Relaxed structures from a DFT study of Si on Al's site next to a vacancy of Al in Al2O3 (R-3c)

They can include metastable forms, forms that only their symmetry keeps from distorting, and reference structures, such as a clean host or a free molecule. Many lattices were held, and may come from another functional. Learned potentials proposed many of the starting structures, and made any amorphous part.

A supercell with the defect (74 Al, 114 O and 1 Si atoms, charge +1, net moment 3 μB), relaxed in HSE06:
189
Lattice="4.7596 10.9917 -4.3321 7.1393 -9.6178 -4.3321 -11.8989 -1.374 -4.3321" pbc="T T T"
Al 0.013 0.002 -11.06
Al 0.01 -2.749 -10.576
Al -2.365 1.365 -10.568
Al 2.388 1.372 -10.598
O -3.112 -2.858 -9.759
O -3.304 -0.006 -9.758
O 4.053 1.268 -9.765
O -3.108 2.856 -9.759
O -3.103 -5.388 -9.746
O -0.918 -4.123 -9.744
O 1.663 -2.857 -9.744
O -0.724 -1.263 -9.738
O 4.078 -1.251 -9.746
O 6.097 -0.19 -9.728
O 1.471 -0.004 -9.746
O -0.72 1.26 -9.735
O 1.654 2.856 -9.746
O -0.921 4.129 -9.746
O -3.109 5.389 -9.743
Al -4.759 -5.5 -8.904
Al 0.012 -5.497 -8.908
Al -2.38 -1.381 -8.901
Al 2.372 -1.376 -8.89
Al 7.181 -1.444 -8.865
Al 4.678 2.747 -8.865
Al -4.753 2.751 -8.901
Al 0.003 2.75 -8.904
Al -2.384 6.881 -8.908
Al -4.737 -8.236 -8.423
Al -2.375 -4.129 -8.419
Al 2.387 -4.128 -8.422
Al -4.759 0 -8.424
Al -0.005 -0.001 -8.41
Al 4.73 -0.006 -8.377
Al 9.54 -0.023 -8.377
Al -2.376 4.129 -8.419
Al 2.362 4.137 -8.423
Al -4.758 8.253 -8.422
O -3.833 -9.617 -7.578
O -1.649 -8.353 -7.589
O -6.402 -8.347 -7.574
O -4.03 -6.756 -7.58
O 0.736 -6.766 -7.593
O -6.218 -5.492 -7.575
O -1.452 -5.505 -7.584
O 3.306 -5.509 -7.59
O -4.031 -4.238 -7.592
O 0.735 -4.239 -7.579
O 5.486 -4.238 -7.578
O -6.403 -2.623 -7.569
O -1.653 -2.638 -7.588
O 3.111 -2.633 -7.581
O 7.871 -2.648 -7.574
O -3.84 -1.376 -7.595
O 0.92 -1.376 -7.574
O 5.682 -1.382 -7.551
O 10.445 -1.384 -7.574
O -6.411 -0.109 -7.595
O -1.667 -0.111 -7.569
O 3.098 -0.11 -7.574
O 7.857 -0.102 -7.624
O -4.028 1.484 -7.595
O 0.727 1.483 -7.575
O 5.503 1.491 -7.624
O 10.255 1.49 -7.551
O -6.209 2.734 -7.569
O -1.453 2.75 -7.591
O 8.059 2.733 -7.624
O 3.29 2.751 -7.573
O -4.028 4.009 -7.589
O 0.726 4.01 -7.581
O 5.481 4.014 -7.551
O -6.407 5.607 -7.574
O -1.646 5.616 -7.585
O 3.106 5.611 -7.578
O -3.836 6.878 -7.579
O 0.919 6.87 -7.589
O -6.414 8.132 -7.581
O -1.648 8.142 -7.593
O -4.021 9.739 -7.59
Al 2.423 -6.952 -6.816
Al -4.744 -2.746 -6.755
Al -7.145 1.36 -6.755
Al -2.389 1.386 -6.755
Al -2.33 9.696 -6.816
Al -7.131 -6.86 -6.725
Al -2.382 -6.874 -6.74
Al -0.01 -2.755 -6.739
Al 4.755 -2.76 -6.728
Al 9.524 -2.76 -6.725
Al 2.367 1.376 -6.725
Al 7.14 1.374 -6.743
Al -4.748 5.49 -6.739
Al 0.005 5.496 -6.74
Al 4.752 5.506 -6.728
Al -4.76 -5.488 -6.26
Al -0.002 -5.509 -6.272
Al 4.754 -5.502 -6.266
Al -9.512 2.745 -6.26
Al -0.006 2.743 -6.26
Al -2.367 6.874 -6.272
Al 2.377 6.878 -6.266
Al -7.125 -1.355 -6.249
Al -2.403 -1.371 -6.249
Al 2.374 -1.381 -6.244
Al 7.124 -1.382 -6.236
Al -4.751 2.726 -6.249
Al 4.76 2.765 -6.236
Al 7.136 6.879 -6.244
O -3.303 -2.774 -5.454
O -7.89 0.126 -5.454
O -3.085 2.649 -5.454
O 4.256 -9.738 -5.396
O 6.422 -8.122 -5.409
O 1.546 -7.933 -5.396
O -0.937 -6.865 -5.409
O 3.832 -6.892 -5.433
O 1.638 -5.654 -5.414
O -3.115 -5.608 -5.416
O 6.406 -5.608 -5.414
O -5.496 -3.986 -5.428
O -0.725 -4.019 -5.419
O 4.021 -4.02 -5.414
O 1.454 -2.759 -5.412
O 6.211 -2.754 -5.403
O -8.06 -2.735 -5.417
O -10.257 -1.484 -5.419
O -0.741 -1.49 -5.417
O 4.028 -1.489 -5.406
O -5.463 -1.403 -5.384
O -3.193 0.092 -5.385
O 1.648 0.108 -5.411
O 6.406 0.116 -5.426
O -5.623 1.311 -5.384
O -10.439 1.38 -5.416
O -0.939 1.355 -5.428
O 3.84 1.377 -5.427
O -7.843 2.631 -5.428
O 1.645 2.634 -5.414
O 6.417 2.637 -5.426
O -5.478 4.226 -5.417
O -0.725 4.228 -5.416
O 4.028 4.242 -5.402
O -3.296 5.503 -5.419
O 1.459 5.5 -5.414
O 6.215 5.5 -5.406
O -0.725 6.743 -5.409
O 4.028 6.772 -5.414
O 1.635 8.372 -5.433
O 6.403 8.364 -5.412
O 3.804 9.652 -5.414
Al -2.38 -4.123 -4.584
Al 2.382 -4.114 -4.558
Al -9.52 0.001 -4.583
Al -0.007 -0.01 -4.576
Al 4.754 0.004 -4.569
Al -2.379 4.122 -4.584
Al 2.376 4.124 -4.572
Al 4.765 8.238 -4.558
Al 4.8 -8.173 -4.533
Si -4.759 0 -4.372
Al -4.761 -2.759 -4.12
Al -0.008 -2.751 -4.09
Al 4.761 -2.743 -4.078
Al -7.148 1.381 -4.12
Al -2.369 1.378 -4.12
Al 2.372 1.374 -4.087
Al -0.004 5.473 -4.091
Al 4.763 5.492 -4.078
Al 2.389 -6.841 -4.045
O -4.03 -1.274 -3.386
O -6.227 0.005 -3.386
O -4.021 1.269 -3.386
O -1.664 -2.856 -3.258
O -1.468 -0.002 -3.261
O 3.302 0.003 -3.257
O 0.719 1.262 -3.252
O -1.649 2.857 -3.257
O 3.105 2.862 -3.259
O 3.115 -5.376 -3.243
O 0.924 -4.125 -3.249
O 3.108 -2.857 -3.242
O 0.721 -1.265 -3.247
O 0.924 4.12 -3.248
O 3.112 5.383 -3.244
Al -2.472 -1.37 -2.484
Al 2.379 -1.362 -2.407
Al -0.002 2.752 -2.408
Al -0.01 0.009 -1.94

A supercell with the defect (74 Al, 114 O and 1 Si atoms, charge +1, net moment 1 μB), relaxed in HSE06:
189
Lattice="4.7596 10.9917 -4.3321 7.1393 -9.6178 -4.3321 -11.8989 -1.374 -4.3321" pbc="T T T"
Al -0.005 0.002 -11.081
Al 0.004 -2.751 -10.59
Al -2.381 1.382 -10.593
Al 2.377 1.369 -10.582
O -0.725 -1.263 -9.76
O 6.277 0.064 -9.777
O -0.729 1.266 -9.754
O -3.096 -5.392 -9.747
O -0.913 -4.132 -9.745
O -3.105 -2.859 -9.736
O 1.658 -2.853 -9.75
O 4.055 -1.256 -9.734
O -3.304 0.006 -9.736
O 1.456 -0.002 -9.744
O 4.007 1.248 -9.708
O -3.11 2.863 -9.736
O 1.65 2.862 -9.748
O -0.92 4.138 -9.748
O -3.103 5.398 -9.744
Al -4.757 -5.5 -8.916
Al 0.02 -5.504 -8.89
Al -2.366 -1.366 -8.927
Al 2.386 -1.372 -8.902
Al 7.15 -1.35 -8.913
Al 4.775 2.728 -8.913
Al -4.772 2.757 -8.927
Al 0.004 2.753 -8.916
Al -2.382 6.892 -8.89
Al -4.767 -8.247 -8.422
Al -2.361 -4.135 -8.435
Al 2.391 -4.12 -8.423
Al -4.76 0.001 -8.42
Al 0.01 -0.003 -8.434
Al 4.753 0.014 -8.407
Al 9.511 -0.012 -8.407
Al -2.377 4.145 -8.436
Al 2.387 4.118 -8.422
Al -4.766 8.254 -8.422
O -3.839 -9.616 -7.582
O -6.412 -8.352 -7.573
O -1.641 -8.366 -7.574
O -4.028 -6.759 -7.584
O 0.734 -6.769 -7.57
O -6.209 -5.487 -7.579
O -1.451 -5.508 -7.585
O 3.302 -5.493 -7.573
O -4.017 -4.24 -7.588
O 0.739 -4.245 -7.578
O 5.49 -4.231 -7.582
O -6.418 -2.638 -7.61
O -1.64 -2.648 -7.587
O 3.113 -2.634 -7.586
O 7.871 -2.635 -7.572
O 0.923 -1.38 -7.584
O 5.69 -1.359 -7.593
O 10.447 -1.377 -7.571
O -1.645 -0.117 -7.61
O 3.103 -0.114 -7.57
O 7.872 -0.11 -7.567
O 0.718 1.489 -7.58
O 5.488 1.483 -7.567
O 10.232 1.486 -7.593
O 3.301 2.745 -7.572
O -6.215 2.757 -7.61
O -1.457 2.765 -7.587
O 8.059 2.751 -7.567
O -4.025 4.027 -7.587
O 0.729 4.015 -7.584
O 5.496 3.997 -7.593
O -6.405 5.613 -7.584
O -1.643 5.62 -7.585
O 3.109 5.607 -7.582
O -3.832 6.886 -7.578
O 0.927 6.884 -7.574
O -6.413 8.136 -7.586
O -1.642 8.143 -7.57
O -4.032 9.729 -7.573
O -3.839 -1.359 -7.539
O -6.397 -0.117 -7.54
O -4.042 1.478 -7.54
Al -4.749 -2.776 -6.786
Al -7.17 1.379 -6.786
Al -2.36 1.399 -6.786
Al -7.137 -6.862 -6.742
Al -2.375 -6.879 -6.741
Al 2.379 -6.858 -6.71
Al 0.023 -2.763 -6.74
Al 9.524 -2.753 -6.742
Al 4.763 -2.743 -6.749
Al 2.372 1.373 -6.742
Al 7.139 1.375 -6.738
Al -4.757 5.525 -6.74
Al 0.006 5.506 -6.741
Al 4.762 5.492 -6.749
Al -2.389 9.612 -6.71
Al -4.748 -5.501 -6.271
Al -0.005 -5.507 -6.25
Al -7.222 -1.372 -6.298
Al -2.339 -1.445 -6.298
Al 2.375 -1.374 -6.258
Al 7.147 -1.376 -6.261
Al -9.53 2.742 -6.271
Al 4.753 2.744 -6.261
Al -4.717 2.82 -6.298
Al 0 2.761 -6.271
Al -2.367 6.872 -6.25
Al 7.141 6.875 -6.258
Al 4.757 -5.49 -6.249
Al 2.386 6.871 -6.249
O 3.946 -9.709 -5.445
O 1.676 -8.214 -5.445
O 6.397 -8.128 -5.413
O -0.918 -6.883 -5.413
O 3.836 -6.841 -5.376
O -3.11 -5.602 -5.417
O 1.644 -5.63 -5.402
O 6.412 -5.607 -5.416
O -5.499 -3.96 -5.416
O -0.733 -4.016 -5.417
O 4.029 -4.007 -5.412
O 1.46 -2.756 -5.418
O -8.079 -2.747 -5.42
O -3.306 -2.726 -5.398
O 6.22 -2.748 -5.422
O -5.592 -1.681 -5.435
O -10.251 -1.478 -5.417
O -0.72 -1.5 -5.42
O 4.028 -1.487 -5.427
O -7.848 0.106 -5.397
O -2.887 0.121 -5.435
O 1.637 0.11 -5.412
O 6.417 0.112 -5.404
O -0.959 1.34 -5.417
O -10.436 1.374 -5.416
O 3.836 1.372 -5.404
O -5.799 1.562 -5.435
O -7.818 2.621 -5.417
O -3.124 2.623 -5.397
O 1.638 2.631 -5.416
O 6.407 2.632 -5.404
O -5.48 4.25 -5.42
O -0.732 4.23 -5.416
O 4.028 4.232 -5.421
O -3.294 5.496 -5.417
O 1.457 5.495 -5.416
O 6.216 5.5 -5.427
O -0.719 6.769 -5.413
O 4.034 6.759 -5.412
O 1.676 8.344 -5.376
O 6.402 8.359 -5.418
O 3.821 9.636 -5.402
Al 4.735 -8.246 -4.581
Al -2.386 -4.121 -4.565
Al 2.378 -4.127 -4.57
Al -9.516 0.006 -4.564
Al -0.018 -0.012 -4.558
Al 4.759 -0.014 -4.595
Al -2.377 4.117 -4.564
Al 2.374 4.123 -4.584
Al 4.756 8.25 -4.57
Al 2.395 -6.87 -4.075
Al -0.005 -2.757 -4.09
Al 4.751 -2.754 -4.102
Al 2.359 1.366 -4.103
Al 0.001 5.505 -4.09
Al 4.758 5.507 -4.102
Al -4.715 -2.664 -4.015
Al -7.089 1.294 -4.014
Al -2.475 1.372 -4.014
O 0.921 -4.125 -3.254
O 3.102 -2.857 -3.251
O 3.286 -0.002 -3.256
O 0.715 1.264 -3.252
O 3.095 2.852 -3.255
O 0.919 4.121 -3.251
O 3.109 -5.376 -3.239
O -1.649 -2.859 -3.241
O 0.713 -1.264 -3.246
O -1.471 0.003 -3.238
O -1.666 2.858 -3.242
O 3.112 5.374 -3.247
O -4.021 -1.267 -3.113
O -6.227 -0.005 -3.111
O -4.03 1.275 -3.111
Al -2.369 -1.377 -2.378
Al 2.354 -1.385 -2.407
Al -0.011 2.749 -2.409
Si -4.76 0.001 -2.125
Al -0.007 0.012 -1.918
